Crystal record: Zr3Ta3Si4 (Amm2)

This crystal was derived from Ti3Ta3Si4 (Amm2; itself a constructed crystal) by replacing Ti by Zr.

Method
Structure relaxed by r2SCAN in the program VASP. Relaxed separately: the machine-learned potential PET-OMat-S.

Computing times, on virtual CPUs of a shared Intel Xeon server
Method | k-points | One run
r2SCAN (VASP) | 9×5×5 | not given
r2SCAN (GPAW) | 9×5×5 | 2.8 min on 8 CPUs
LAK (VASP) | 9×5×5 | not given
MS1 (VASP) | 9×5×5 | not given
PET-OMat-S | n/a | under 1 s on 1 CPU
One run is the wall time to compute the 10-atom cell from scratch, at fixed geometry with those k-points, plus any analysis of its bands, orbitals and charges, which differs between methods.

The density of states is a broadened average over interpolated bands, and can be 20% or more from the value at the Fermi level itself.

Structure
data_Zr3Ta3Si4
_symmetry_space_group_name_H-M 'Amm2'
_symmetry_Int_Tables_number 38
_cell_length_a 3.677
_cell_length_b 9.666
_cell_length_c 9.602
_cell_angle_alpha 90
_cell_angle_beta 90
_cell_angle_gamma 90
loop_
_atom_site_label
_atom_site_fract_x
_atom_site_fract_y
_atom_site_fract_z
Si1 0.5 0 0.7978
Si2 0.5 0 0.5427
Si3 0.5 0.1239 0.1763
Zr1 0 0 0.0008
Zr2 0 0.3249 0.1715
Ta1 0 0 0.3476
Ta2 0.5 0.2481 0.4232

Stability
At 0 K, PET-OMat-S finds no imaginary vibration in a supercell of 80 atoms.

Properties
Property | r2SCAN | PET-OMat-S
Formation energy (eV/atom) | −0.822 | −0.777
Volume per atom (Å³) | 17.06 | 17.18
Bulk modulus (GPa) | n/a | 170
Density of states at E_F (states/eV per atom) | 0.29 | n/a

It has no band gap in r2SCAN, and the states at the Fermi level are mainly Ta d and Zr d.